Relaxed structures from a DFT study of these cases:
- a large monolayer island on the (211) surface of Mo (Im-3m); unreconstructed, the step along [01-1] (that of faces tilted towards (111)) and the step along [0-11] (that of faces tilted towards (100))
- the step along [-111] on the (211) surface of Mo (Im-3m); unreconstructed, one layer high
- the step along [01-1] (that of faces tilted towards (111)) on the (211) surface of Mo (Im-3m); unreconstructed, one layer high
- the step along [0-11] (that of faces tilted towards (100)) on the (211) surface of Mo (Im-3m); unreconstructed, one layer high

They can include metastable forms, forms that only their symmetry keeps from distorting, and reference structures, such as a clean host or a free molecule. Many lattices were held, and may come from another functional.

A slab (21 Mo atoms), relaxed in PBEsol:
21
Lattice="2.7089 0 0 0.903 6.7573 0 0 0 28.7" pbc="T T F"
Mo 0.928 3.831 6.182
Mo 2.758 1.446 6.915
Mo 2.709 5.801 7.62
Mo 1.787 3.389 8.483
Mo 0.877 0.97 9.312
Mo 0.879 5.316 10.155
Mo 2.71 2.896 11.013
Mo 1.805 0.482 11.845
Mo 1.81 4.83 12.681
Mo 0.905 2.413 13.511
Mo 0 0 14.35
Mo 2.707 4.344 15.189
Mo 1.802 1.927 16.019
Mo 1.806 6.275 16.855
Mo 0.902 3.861 17.687
Mo 2.733 1.442 18.545
Mo 2.735 5.787 19.388
Mo 1.825 3.369 20.217
Mo 0.903 0.956 21.08
Mo 0.854 5.311 21.785
Mo 2.684 2.926 22.518

A slab (6 Mo atoms), relaxed in PBEsol:
6
Lattice="2.7089 0 0 0 4.4237 0 0 0 18.4" pbc="T T F"
Mo 2.685 0 6.184
Mo 0.885 2.212 7.252
Mo 1.835 0 8.557
Mo 2.68 2.212 9.843
Mo 0.921 0 11.148
Mo 1.83 2.212 12.216

A slab (7 Mo atoms), relaxed in PBEsol:
7
Lattice="2.7089 0 0 0 4.4237 0 0 0 19.7" pbc="T T F"
Mo 2.651 0 6.207
Mo 0.893 2.212 7.28
Mo 1.841 0 8.55
Mo 0 2.212 9.85
Mo 0.868 0 11.15
Mo 1.816 2.212 12.42
Mo 0.058 0 13.493

A slab (8 Mo atoms), relaxed in PBEsol:
8
Lattice="2.7089 0 0 0 4.4237 0 0 0 20.9" pbc="T T F"
Mo 2.662 0 6.172
Mo 0.869 2.212 7.239
Mo 1.85 0 8.528
Mo 0.008 2.212 9.777
Mo 0.895 0 11.123
Mo 1.762 2.212 12.372
Mo 0.034 0 13.661
Mo 0.95 2.212 14.728

A slab (9 Mo atoms), relaxed in PBEsol:
9
Lattice="2.7089 0 0 0 4.4237 0 0 0 22.2" pbc="T T F"
Mo 2.678 0 6.169
Mo 0.876 2.212 7.252
Mo 1.845 0 8.53
Mo 0.026 2.212 9.807
Mo 0.903 0 11.1
Mo 1.78 2.212 12.393
Mo 2.67 0 13.67
Mo 0.93 2.212 14.948
Mo 1.837 0 16.031

A slab (10 Mo atoms), relaxed in PBEsol:
10
Lattice="2.7089 0 0 0 4.4237 0 0 0 23.5" pbc="T T F"
Mo 2.68 0 6.187
Mo 0.875 2.212 7.258
Mo 1.849 0 8.552
Mo 0.014 2.212 9.816
Mo 0.92 0 11.131
Mo 1.789 2.212 12.369
Mo 2.695 0 13.684
Mo 0.86 2.212 14.948
Mo 1.834 0 16.242
Mo 0.029 2.212 17.313

A slab (11 Mo atoms), relaxed in PBEsol:
11
Lattice="2.7089 0 0 0 4.4237 0 0 0 24.8" pbc="T T F"
Mo 2.648 0 6.203
Mo 0.863 2.212 7.268
Mo 1.831 0 8.558
Mo 0.005 2.212 9.834
Mo 0.899 0 11.143
Mo 1.806 2.212 12.4
Mo 0.004 0 13.657
Mo 0.898 2.212 14.966
Mo 1.781 0 16.242
Mo 0.04 2.212 17.532
Mo 0.964 0 18.597

A slab (12 Mo atoms), relaxed in PBEsol:
12
Lattice="2.7089 0 0 0 4.4237 0 0 0 26" pbc="T T F"
Mo 2.653 0 6.163
Mo 0.863 2.212 7.228
Mo 1.834 0 8.519
Mo 0.008 2.212 9.788
Mo 0.904 0 11.108
Mo 1.79 2.212 12.36
Mo 0.016 0 13.64
Mo 0.902 2.212 14.892
Mo 1.798 0 16.212
Mo 2.68 2.212 17.481
Mo 0.942 0 18.772
Mo 1.862 2.212 19.837

A slab (13 Mo atoms), relaxed in PBEsol:
13
Lattice="2.7089 0 0 0 4.4237 0 0 0 27.3" pbc="T T F"
Mo 2.659 0 6.171
Mo 0.863 2.212 7.241
Mo 1.835 0 8.529
Mo 0.012 2.212 9.799
Mo 0.905 0 11.111
Mo 1.793 2.212 12.377
Mo 0 0 13.65
Mo 0.916 2.212 14.923
Mo 1.804 0 16.189
Mo 2.697 2.212 17.501
Mo 0.874 0 18.771
Mo 1.845 2.212 20.059
Mo 0.05 0 21.129

A slab (14 Mo atoms), relaxed in PBEsol:
14
Lattice="2.7089 0 0 0 4.4237 0 0 0 28.6" pbc="T T F"
Mo 2.675 0 6.179
Mo 0.874 2.212 7.251
Mo 1.846 0 8.54
Mo 0.018 2.212 9.808
Mo 0.912 0 11.122
Mo 1.796 2.212 12.38
Mo 0.003 0 13.669
Mo 0.9 2.212 14.931
Mo 1.816 0 16.22
Mo 2.7 2.212 17.478
Mo 0.885 0 18.792
Mo 1.766 2.212 20.06
Mo 0.029 0 21.349
Mo 0.937 2.212 22.421

A slab (15 Mo atoms), relaxed in PBEsol:
15
Lattice="2.7089 0 0 0 4.4237 0 0 0 29.9" pbc="T T F"
Mo 2.656 0 6.194
Mo 0.862 2.212 7.261
Mo 1.833 0 8.552
Mo 0.006 2.212 9.824
Mo 0.901 0 11.135
Mo 1.793 2.212 12.392
Mo 0.004 0 13.67
Mo 0.903 2.212 14.95
Mo 1.802 0 16.23
Mo 0.013 2.212 17.508
Mo 0.905 0 18.765
Mo 1.8 2.212 20.076
Mo 2.681 0 21.348
Mo 0.944 2.212 22.639
Mo 1.859 0 23.706

A slab (16 Mo atoms), relaxed in PBEsol:
16
Lattice="2.7089 0 0 0 4.4237 0 0 0 31.2" pbc="T T F"
Mo 2.658 0 6.209
Mo 0.867 2.212 7.274
Mo 1.837 0 8.565
Mo 0.008 2.212 9.836
Mo 0.902 0 11.151
Mo 1.79 2.212 12.404
Mo 0.006 0 13.683
Mo 0.904 2.212 14.952
Mo 1.805 0 16.248
Mo 2.703 2.212 17.517
Mo 0.919 0 18.796
Mo 1.807 2.212 20.049
Mo 2.701 0 21.364
Mo 0.872 2.212 22.635
Mo 1.842 0 23.926
Mo 0.051 2.212 24.991

A slab (17 Mo atoms), relaxed in PBEsol:
17
Lattice="2.7089 0 0 0 4.4237 0 0 0 32.4" pbc="T T F"
Mo 2.666 0 6.167
Mo 0.873 2.212 7.235
Mo 1.844 0 8.524
Mo 0.017 2.212 9.794
Mo 0.908 0 11.109
Mo 1.794 2.212 12.367
Mo 0.004 0 13.644
Mo 0.907 2.212 14.915
Mo 1.806 0 16.2
Mo 2.705 2.212 17.485
Mo 0.899 0 18.756
Mo 1.817 2.212 20.033
Mo 2.704 0 21.291
Mo 0.886 2.212 22.606
Mo 1.768 0 23.876
Mo 0.03 2.212 25.165
Mo 0.946 0 26.233

A slab (18 Mo atoms), relaxed in PBEsol:
18
Lattice="2.7089 0 0 0 4.4237 0 0 0 33.7" pbc="T T F"
Mo 2.673 0 6.175
Mo 0.876 2.212 7.246
Mo 1.849 0 8.534
Mo 0.021 2.212 9.802
Mo 0.913 0 11.117
Mo 1.797 2.212 12.376
Mo 0.006 0 13.658
Mo 0.905 2.212 14.924
Mo 1.809 0 16.212
Mo 2.706 2.212 17.488
Mo 0.901 0 18.776
Mo 1.8 2.212 20.042
Mo 0.009 0 21.324
Mo 0.893 2.212 22.583
Mo 1.785 0 23.898
Mo 2.666 2.212 25.166
Mo 0.93 0 26.454
Mo 1.842 2.212 27.525

A slab (19 Mo atoms), relaxed in PBEsol:
19
Lattice="2.7089 0 0 0 4.4237 0 0 0 35" pbc="T T F"
Mo 2.67 0 6.186
Mo 0.875 2.212 7.257
Mo 1.847 0 8.545
Mo 0.019 2.212 9.815
Mo 0.913 0 11.127
Mo 1.798 2.212 12.386
Mo 0.007 0 13.666
Mo 0.905 2.212 14.939
Mo 1.805 0 16.223
Mo 0 2.212 17.5
Mo 0.904 0 18.777
Mo 1.804 2.212 20.061
Mo 2.702 0 21.334
Mo 0.911 2.212 22.614
Mo 1.796 0 23.873
Mo 2.69 2.212 25.185
Mo 0.862 0 26.455
Mo 1.834 2.212 27.743
Mo 0.038 0 28.814

A slab (20 Mo atoms), relaxed in PBEsol:
20
Lattice="2.7089 0 0 0 4.4237 0 0 0 36.3" pbc="T T F"
Mo 2.663 0 6.202
Mo 0.871 2.212 7.269
Mo 1.842 0 8.559
Mo 0.013 2.212 9.829
Mo 0.908 0 11.143
Mo 1.795 2.212 12.397
Mo 0.007 0 13.677
Mo 0.904 2.212 14.949
Mo 1.804 0 16.239
Mo 2.705 2.212 17.511
Mo 0.907 0 18.789
Mo 1.807 2.212 20.061
Mo 2.708 0 21.351
Mo 0.896 2.212 22.623
Mo 1.816 0 23.903
Mo 2.704 2.212 25.157
Mo 0.89 0 26.471
Mo 1.77 2.212 27.741
Mo 0.032 0 29.031
Mo 0.949 2.212 30.098

A slab (35 Mo atoms), relaxed in PBEsol:
35
Lattice="2.7089 0 0 0.903 11.1326 0 0 0 29.3" pbc="T T F"
Mo 0.927 3.207 6.231
Mo 0.941 7.592 6.702
Mo 2.751 0.877 7.131
Mo 2.742 5.277 7.525
Mo 2.699 9.676 8.013
Mo 1.777 2.928 8.56
Mo 1.769 7.335 9.044
Mo 0.878 0.583 9.559
Mo 0.878 4.99 10.071
Mo 0.885 9.373 10.573
Mo 2.704 2.633 11.114
Mo 2.713 7.035 11.613
Mo 1.805 0.291 12.116
Mo 1.807 4.689 12.628
Mo 1.814 9.083 13.125
Mo 0.902 2.344 13.637
Mo 0.909 6.74 14.139
Mo 0 0 14.65
Mo 2.703 4.393 15.161
Mo 2.71 8.788 15.663
Mo 1.798 2.05 16.175
Mo 1.805 6.443 16.672
Mo 1.807 10.842 17.184
Mo 0.899 4.098 17.687
Mo 0.908 8.499 18.186
Mo 2.727 1.759 18.727
Mo 2.734 6.142 19.229
Mo 2.734 10.549 19.741
Mo 1.843 3.798 20.256
Mo 1.835 8.204 20.74
Mo 0.913 1.457 21.287
Mo 0.87 5.856 21.775
Mo 0.861 10.256 22.169
Mo 2.671 3.541 22.598
Mo 2.685 7.926 23.069

A slab (25 Mo atoms), relaxed in PBEsol:
25
Lattice="2.7089 0 0 0.903 11.1326 0 0 0 24.2" pbc="T T F"
Mo 1.824 2.918 6.223
Mo 1.84 7.299 6.692
Mo 0.94 0.586 7.116
Mo 0.935 4.985 7.513
Mo 0.891 9.384 8.003
Mo 2.676 2.633 8.551
Mo 2.671 7.041 9.037
Mo 1.781 0.288 9.548
Mo 1.781 4.694 10.065
Mo 1.79 9.08 10.564
Mo 0.891 2.339 11.103
Mo 0.898 6.739 11.597
Mo 0 0 12.1
Mo 2.714 4.394 12.603
Mo 2.721 8.794 13.097
Mo 1.822 2.053 13.636
Mo 1.831 6.439 14.135
Mo 1.831 10.845 14.652
Mo 0.941 4.092 15.163
Mo 0.936 8.5 15.649
Mo 2.721 1.749 16.197
Mo 2.676 6.147 16.687
Mo 2.672 10.546 17.084
Mo 1.772 3.833 17.508
Mo 1.788 8.214 17.977

A slab (49 Mo atoms), relaxed in PBEsol:
49
Lattice="2.7089 0 0 0.903 15.5354 0 0 0 29.5" pbc="T T F"
Mo 0.934 2.935 6.224
Mo 0.951 7.339 6.558
Mo 0.934 11.738 6.91
Mo 0.039 0.631 7.203
Mo 2.75 5.041 7.451
Mo 2.74 9.457 7.809
Mo 2.7 13.858 8.157
Mo 1.783 2.728 8.56
Mo 1.771 7.146 8.908
Mo 1.771 11.554 9.264
Mo 0.877 0.417 9.635
Mo 0.882 4.838 10.006
Mo 0.886 9.241 10.363
Mo 0.882 13.644 10.725
Mo 2.703 2.516 11.124
Mo 2.706 6.931 11.487
Mo 2.707 11.34 11.842
Mo 1.802 0.205 12.204
Mo 1.807 4.622 12.572
Mo 1.813 9.03 12.929
Mo 1.813 13.437 13.29
Mo 0.901 2.31 13.661
Mo 0.904 6.719 14.024
Mo 0.906 11.127 14.384
Mo 0 0 14.75
Mo 2.706 4.408 15.116
Mo 2.708 8.816 15.476
Mo 2.711 13.225 15.839
Mo 1.799 2.098 16.21
Mo 1.799 6.506 16.571
Mo 1.805 10.913 16.928
Mo 1.81 15.33 17.296
Mo 0.905 4.195 17.658
Mo 0.906 8.605 18.013
Mo 0.908 13.019 18.376
Mo 2.73 1.891 18.775
Mo 2.726 6.294 19.137
Mo 2.729 10.697 19.494
Mo 2.735 15.118 19.865
Mo 1.841 3.981 20.236
Mo 1.841 8.39 20.592
Mo 1.829 12.807 20.94
Mo 0.912 1.677 21.343
Mo 0.872 6.078 21.691
Mo 0.862 10.494 22.049
Mo 3.573 14.904 22.297
Mo 2.678 3.797 22.59
Mo 2.661 8.197 22.942
Mo 2.678 12.6 23.276

A slab (36 Mo atoms), relaxed in PBEsol:
36
Lattice="2.7089 0 0 0.903 15.5354 0 0 0 24.7" pbc="T T F"
Mo 1.851 0.524 6.202
Mo 1.859 4.923 6.531
Mo 1.843 9.319 6.881
Mo 1.849 13.748 7.17
Mo 0.951 2.629 7.422
Mo 0.94 7.039 7.782
Mo 0.903 11.444 8.125
Mo 2.688 0.313 8.529
Mo 2.68 4.729 8.885
Mo 2.679 9.136 9.238
Mo 2.692 13.535 9.607
Mo 1.795 2.418 9.98
Mo 1.795 6.823 10.34
Mo 1.791 11.223 10.695
Mo 0.908 0.1 11.099
Mo 0.892 4.515 11.463
Mo 0.893 8.924 11.811
Mo 0.895 13.32 12.164
Mo 2.717 2.216 12.536
Mo 2.719 6.611 12.889
Mo 2.72 11.02 13.237
Mo 2.704 15.435 13.601
Mo 1.821 4.312 14.005
Mo 1.817 8.712 14.36
Mo 1.816 13.117 14.72
Mo 0.92 2.001 15.093
Mo 0.933 6.399 15.462
Mo 0.932 10.806 15.815
Mo 0.924 15.222 16.171
Mo 2.709 4.092 16.575
Mo 2.672 8.496 16.918
Mo 2.661 12.907 17.278
Mo 1.763 1.788 17.53
Mo 1.769 6.216 17.819
Mo 1.753 10.612 18.169
Mo 1.761 15.012 18.498

A slab (33 Mo atoms), relaxed in PBEsol:
33
Lattice="4.4237 0 0 2.2118 6.4485 0 0 0 29.2" pbc="T T F"
Mo 2.212 2.666 6.289
Mo 2.212 5.31 6.724
Mo 4.424 1.556 7.172
Mo 4.424 4.204 7.616
Mo 2.212 0.358 8.069
Mo 2.212 3.017 8.689
Mo 2.212 5.671 9.205
Mo 4.424 1.894 9.749
Mo 4.424 4.542 10.302
Mo 2.212 0.739 10.836
Mo 2.212 3.409 11.393
Mo 2.212 6.072 11.923
Mo 4.424 2.27 12.461
Mo 4.424 4.936 13.002
Mo 2.212 1.14 13.539
Mo 2.212 3.794 14.063
Mo 0 0 14.6
Mo 4.424 2.655 15.137
Mo 4.424 5.308 15.661
Mo 2.212 1.512 16.198
Mo 2.212 4.178 16.739
Mo 4.424 0.376 17.277
Mo 4.424 3.04 17.807
Mo 4.424 5.71 18.364
Mo 2.212 1.907 18.898
Mo 2.212 4.554 19.451
Mo 4.424 0.778 19.995
Mo 4.424 3.432 20.511
Mo 4.424 6.091 21.131
Mo 2.212 2.245 21.584
Mo 2.212 4.893 22.028
Mo 4.424 1.139 22.476
Mo 4.424 3.782 22.911

A slab (24 Mo atoms), relaxed in PBEsol:
24
Lattice="4.4237 0 0 2.2118 6.4485 0 0 0 24.3" pbc="T T F"
Mo 2.212 1.711 6.253
Mo 2.212 4.348 6.679
Mo 4.424 0.601 7.136
Mo 4.424 3.251 7.579
Mo 4.424 5.851 8.053
Mo 2.212 2.069 8.657
Mo 2.212 4.724 9.175
Mo 4.424 0.949 9.722
Mo 4.424 3.595 10.273
Mo 4.424 6.243 10.791
Mo 2.212 2.454 11.353
Mo 2.212 5.13 11.878
Mo 4.424 1.319 12.422
Mo 4.424 3.995 12.947
Mo 2.212 0.206 13.509
Mo 2.212 2.853 14.027
Mo 2.212 5.499 14.578
Mo 4.424 1.725 15.125
Mo 4.424 4.379 15.643
Mo 2.212 0.598 16.247
Mo 2.212 3.198 16.721
Mo 2.212 5.847 17.164
Mo 4.424 2.101 17.621
Mo 4.424 4.737 18.047

A slab (47 Mo atoms), relaxed in PBEsol:
47
Lattice="4.4237 0 0 2.2118 9.1196 0 0 0 29.4" pbc="T T F"
Mo 2.212 2.191 6.249
Mo 2.212 4.822 6.544
Mo 2.212 7.527 6.891
Mo 4.424 1.114 7.19
Mo 4.424 3.792 7.484
Mo 4.424 6.466 7.842
Mo 4.424 9.09 8.162
Mo 2.212 2.662 8.641
Mo 2.212 5.336 8.987
Mo 2.212 8.029 9.35
Mo 4.424 1.598 9.749
Mo 4.424 4.289 10.138
Mo 4.424 6.96 10.51
Mo 2.212 0.514 10.897
Mo 2.212 3.211 11.303
Mo 2.212 5.905 11.675
Mo 2.212 8.587 12.045
Mo 4.424 2.145 12.428
Mo 4.424 4.835 12.809
Mo 4.424 7.517 13.192
Mo 2.212 1.075 13.573
Mo 2.212 3.757 13.94
Mo 2.212 6.438 14.319
Mo 0 0 14.7
Mo 4.424 2.681 15.081
Mo 4.424 5.363 15.46
Mo 4.424 8.044 15.827
Mo 2.212 1.603 16.208
Mo 2.212 4.285 16.591
Mo 2.212 6.975 16.972
Mo 4.424 0.533 17.355
Mo 4.424 3.215 17.725
Mo 4.424 5.908 18.097
Mo 4.424 8.606 18.503
Mo 2.212 2.16 18.89
Mo 2.212 4.831 19.262
Mo 2.212 7.522 19.651
Mo 4.424 1.091 20.05
Mo 4.424 3.783 20.413
Mo 4.424 6.457 20.759
Mo 2.212 0.03 21.238
Mo 2.212 2.654 21.558
Mo 2.212 5.328 21.916
Mo 2.212 8.006 22.21
Mo 4.424 1.592 22.509
Mo 4.424 4.297 22.856
Mo 4.424 6.928 23.151

A slab (34 Mo atoms), relaxed in PBEsol:
34
Lattice="4.4237 0 0 2.2118 9.1196 0 0 0 24.5" pbc="T T F"
Mo 2.212 1.378 6.275
Mo 2.212 4.011 6.556
Mo 2.212 6.711 6.908
Mo 4.424 0.303 7.208
Mo 4.424 2.987 7.5
Mo 4.424 5.654 7.864
Mo 4.424 8.28 8.193
Mo 2.212 1.856 8.663
Mo 2.212 4.528 9.009
Mo 2.212 7.222 9.375
Mo 4.424 0.794 9.777
Mo 4.424 3.486 10.16
Mo 4.424 6.158 10.532
Mo 4.424 8.832 10.905
Mo 2.212 2.399 11.319
Mo 2.212 5.09 11.687
Mo 2.212 7.781 12.056
Mo 4.424 1.339 12.444
Mo 4.424 4.03 12.813
Mo 4.424 6.72 13.181
Mo 2.212 0.288 13.595
Mo 2.212 2.961 13.968
Mo 2.212 5.634 14.34
Mo 2.212 8.326 14.723
Mo 4.424 1.898 15.125
Mo 4.424 4.592 15.491
Mo 4.424 7.264 15.837
Mo 2.212 0.84 16.307
Mo 2.212 3.466 16.636
Mo 2.212 6.133 17
Mo 2.212 8.816 17.292
Mo 4.424 2.409 17.592
Mo 4.424 5.109 17.944
Mo 4.424 7.742 18.225

A slab (61 Mo atoms), relaxed in PBEsol:
61
Lattice="4.4237 0 0 2.2118 11.8079 0 0 0 29.6" pbc="T T F"
Mo 2.212 1.937 6.281
Mo 2.212 4.572 6.5
Mo 2.212 7.247 6.776
Mo 2.212 9.955 7.044
Mo 4.424 0.866 7.252
Mo 4.424 3.561 7.469
Mo 4.424 6.241 7.751
Mo 4.424 8.933 8.04
Mo 4.424 11.561 8.263
Mo 2.212 2.466 8.655
Mo 2.212 5.15 8.937
Mo 2.212 7.841 9.207
Mo 2.212 10.542 9.485
Mo 4.424 1.432 9.795
Mo 4.424 4.13 10.108
Mo 4.424 6.826 10.387
Mo 4.424 9.514 10.68
Mo 2.212 0.392 10.979
Mo 2.212 3.096 11.303
Mo 2.212 5.796 11.599
Mo 2.212 8.493 11.877
Mo 2.212 11.187 12.161
Mo 4.424 2.068 12.46
Mo 4.424 4.773 12.754
Mo 4.424 7.466 13.041
Mo 4.424 10.16 13.34
Mo 2.212 1.038 13.641
Mo 2.212 3.727 13.925
Mo 2.212 6.421 14.217
Mo 2.212 9.114 14.505
Mo 0 0 14.8
Mo 4.424 2.694 15.095
Mo 4.424 5.387 15.383
Mo 4.424 8.081 15.675
Mo 4.424 10.77 15.959
Mo 2.212 1.648 16.26
Mo 2.212 4.342 16.559
Mo 2.212 7.035 16.846
Mo 2.212 9.739 17.14
Mo 4.424 0.621 17.439
Mo 4.424 3.315 17.723
Mo 4.424 6.012 18.001
Mo 4.424 8.712 18.297
Mo 4.424 11.416 18.621
Mo 2.212 2.294 18.92
Mo 2.212 4.982 19.213
Mo 2.212 7.678 19.492
Mo 2.212 10.376 19.805
Mo 4.424 1.266 20.115
Mo 4.424 3.967 20.393
Mo 4.424 6.658 20.663
Mo 4.424 9.342 20.945
Mo 2.212 0.247 21.337
Mo 2.212 2.875 21.56
Mo 2.212 5.567 21.849
Mo 2.212 8.247 22.131
Mo 2.212 10.942 22.348
Mo 4.424 1.853 22.556
Mo 4.424 4.561 22.824
Mo 4.424 7.236 23.1
Mo 4.424 9.871 23.319

A slab (44 Mo atoms), relaxed in PBEsol:
44
Lattice="4.4237 0 0 2.2118 11.8079 0 0 0 24.6" pbc="T T F"
Mo 2.212 1.211 6.277
Mo 2.212 3.843 6.493
Mo 2.212 6.525 6.765
Mo 2.212 9.218 7.031
Mo 4.424 0.134 7.246
Mo 4.424 2.834 7.465
Mo 4.424 5.514 7.742
Mo 4.424 8.204 8.033
Mo 4.424 10.837 8.265
Mo 2.212 1.742 8.65
Mo 2.212 4.423 8.933
Mo 2.212 7.112 9.206
Mo 2.212 9.812 9.488
Mo 4.424 0.706 9.796
Mo 4.424 3.405 10.108
Mo 4.424 6.103 10.381
Mo 4.424 8.795 10.672
Mo 4.424 11.48 10.961
Mo 2.212 2.363 11.296
Mo 2.212 5.062 11.591
Mo 2.212 7.757 11.867
Mo 2.212 10.465 12.145
Mo 4.424 1.343 12.455
Mo 4.424 4.051 12.733
Mo 4.424 6.746 13.009
Mo 4.424 9.445 13.304
Mo 2.212 0.328 13.639
Mo 2.212 3.013 13.928
Mo 2.212 5.705 14.219
Mo 2.212 8.403 14.492
Mo 2.212 11.102 14.804
Mo 4.424 1.996 15.112
Mo 4.424 4.696 15.394
Mo 4.424 7.385 15.667
Mo 4.424 10.066 15.95
Mo 2.212 0.971 16.335
Mo 2.212 3.604 16.567
Mo 2.212 6.294 16.858
Mo 2.212 8.973 17.135
Mo 2.212 11.674 17.354
Mo 4.424 2.59 17.569
Mo 4.424 5.283 17.835
Mo 4.424 7.965 18.107
Mo 4.424 10.597 18.323

A slab (75 Mo atoms), relaxed in PBEsol:
75
Lattice="4.4237 0 0 2.2118 14.5039 0 0 0 29.6" pbc="T T F"
Mo 2.212 1.761 6.235
Mo 2.212 4.413 6.408
Mo 2.212 7.09 6.624
Mo 2.212 9.759 6.859
Mo 2.212 12.493 7.071
Mo 4.424 0.713 7.23
Mo 4.424 3.411 7.395
Mo 4.424 6.107 7.614
Mo 4.424 8.796 7.866
Mo 4.424 11.487 8.076
Mo 4.424 14.129 8.264
Mo 2.212 2.335 8.599
Mo 2.212 5.026 8.833
Mo 2.212 7.719 9.059
Mo 2.212 10.412 9.273
Mo 2.212 13.123 9.495
Mo 4.424 1.331 9.759
Mo 4.424 4.036 10.017
Mo 4.424 6.729 10.25
Mo 4.424 9.437 10.477
Mo 4.424 12.123 10.717
Mo 2.212 0.308 10.968
Mo 2.212 3.019 11.239
Mo 2.212 5.725 11.482
Mo 2.212 8.424 11.712
Mo 2.212 11.131 11.935
Mo 2.212 13.826 12.166
Mo 4.424 2.018 12.417
Mo 4.424 4.727 12.658
Mo 4.424 7.429 12.889
Mo 4.424 10.126 13.126
Mo 4.424 12.825 13.371
Mo 2.212 1.012 13.618
Mo 2.212 3.707 13.853
Mo 2.212 6.407 14.09
Mo 2.212 9.107 14.321
Mo 2.212 11.808 14.559
Mo 0 0 14.8
Mo 4.424 2.696 15.041
Mo 4.424 5.397 15.279
Mo 4.424 8.097 15.51
Mo 4.424 10.797 15.747
Mo 4.424 13.492 15.982
Mo 2.212 1.679 16.229
Mo 2.212 4.378 16.474
Mo 2.212 7.075 16.711
Mo 2.212 9.777 16.942
Mo 2.212 12.485 17.183
Mo 4.424 0.678 17.434
Mo 4.424 3.373 17.665
Mo 4.424 6.08 17.888
Mo 4.424 8.779 18.118
Mo 4.424 11.485 18.361
Mo 4.424 14.196 18.632
Mo 2.212 2.381 18.883
Mo 2.212 5.067 19.123
Mo 2.212 7.775 19.35
Mo 2.212 10.468 19.583
Mo 2.212 13.172 19.841
Mo 4.424 1.381 20.105
Mo 4.424 4.092 20.327
Mo 4.424 6.785 20.541
Mo 4.424 9.478 20.767
Mo 4.424 12.169 21.001
Mo 2.212 0.375 21.336
Mo 2.212 3.017 21.524
Mo 2.212 5.708 21.734
Mo 2.212 8.397 21.986
Mo 2.212 11.093 22.205
Mo 2.212 13.791 22.37
Mo 4.424 2.011 22.529
Mo 4.424 4.745 22.741
Mo 4.424 7.413 22.976
Mo 4.424 10.091 23.192
Mo 4.424 12.743 23.365

A slab (54 Mo atoms), relaxed in PBEsol:
54
Lattice="4.4237 0 0 2.2118 14.5039 0 0 0 24.6" pbc="T T F"
Mo 2.212 1.076 6.25
Mo 2.212 3.729 6.415
Mo 2.212 6.415 6.641
Mo 2.212 9.083 6.866
Mo 2.212 11.805 7.075
Mo 4.424 0.032 7.242
Mo 4.424 2.733 7.41
Mo 4.424 5.429 7.631
Mo 4.424 8.125 7.875
Mo 4.424 10.815 8.089
Mo 4.424 13.458 8.291
Mo 2.212 1.66 8.612
Mo 2.212 4.347 8.845
Mo 2.212 7.041 9.073
Mo 2.212 9.736 9.292
Mo 2.212 12.447 9.516
Mo 4.424 0.656 9.778
Mo 4.424 3.36 10.034
Mo 4.424 6.055 10.266
Mo 4.424 8.766 10.485
Mo 4.424 11.457 10.725
Mo 4.424 14.147 10.97
Mo 2.212 2.342 11.249
Mo 2.212 5.044 11.492
Mo 2.212 7.739 11.723
Mo 2.212 10.449 11.941
Mo 2.212 13.156 12.171
Mo 4.424 1.348 12.429
Mo 4.424 4.055 12.659
Mo 4.424 6.765 12.877
Mo 4.424 9.46 13.108
Mo 4.424 12.162 13.351
Mo 2.212 0.357 13.63
Mo 2.212 3.047 13.875
Mo 2.212 5.738 14.115
Mo 2.212 8.449 14.334
Mo 2.212 11.144 14.566
Mo 2.212 13.848 14.822
Mo 4.424 2.057 15.084
Mo 4.424 4.768 15.308
Mo 4.424 7.463 15.527
Mo 4.424 10.157 15.755
Mo 4.424 12.844 15.988
Mo 2.212 1.046 16.309
Mo 2.212 3.689 16.511
Mo 2.212 6.379 16.725
Mo 2.212 9.075 16.969
Mo 2.212 11.771 17.19
Mo 2.212 14.472 17.358
Mo 4.424 2.699 17.525
Mo 4.424 5.421 17.734
Mo 4.424 8.089 17.959
Mo 4.424 10.775 18.185
Mo 4.424 13.428 18.35

A slab (23 Mo atoms), relaxed in PBEsol:
23
Lattice="4.4237 0 0 2.2118 4.692 0 0 0 28.2" pbc="T T F"
Mo 2.212 4.233 6.194
Mo 4.424 1.995 6.822
Mo 4.424 4.679 7.441
Mo 2.212 2.603 8.141
Mo 4.424 0.549 8.961
Mo 4.424 3.141 9.682
Mo 2.212 1.042 10.407
Mo 2.212 3.642 11.141
Mo 4.424 1.562 11.9
Mo 4.424 4.174 12.622
Mo 2.212 2.088 13.35
Mo 0 0 14.1
Mo 4.424 2.604 14.85
Mo 2.212 0.518 15.578
Mo 2.212 3.13 16.3
Mo 4.424 1.05 17.059
Mo 4.424 3.65 17.793
Mo 2.212 1.551 18.518
Mo 2.212 4.143 19.239
Mo 4.424 2.089 20.059
Mo 2.212 0.013 20.759
Mo 2.212 2.697 21.378
Mo 4.424 0.459 22.006

A slab (17 Mo atoms), relaxed in PBEsol:
17
Lattice="4.4237 0 0 2.2118 4.692 0 0 0 23.8" pbc="T T F"
Mo 2.212 2.662 6.204
Mo 4.424 0.431 6.841
Mo 4.424 3.121 7.453
Mo 2.212 1.042 8.155
Mo 2.212 3.682 8.969
Mo 4.424 1.577 9.7
Mo 4.424 4.169 10.433
Mo 2.212 2.079 11.156
Mo 0 0 11.9
Mo 4.424 2.613 12.644
Mo 2.212 0.523 13.367
Mo 2.212 3.115 14.1
Mo 4.424 1.01 14.831
Mo 4.424 3.65 15.645
Mo 2.212 1.571 16.347
Mo 2.212 4.261 16.959
Mo 4.424 2.03 17.596
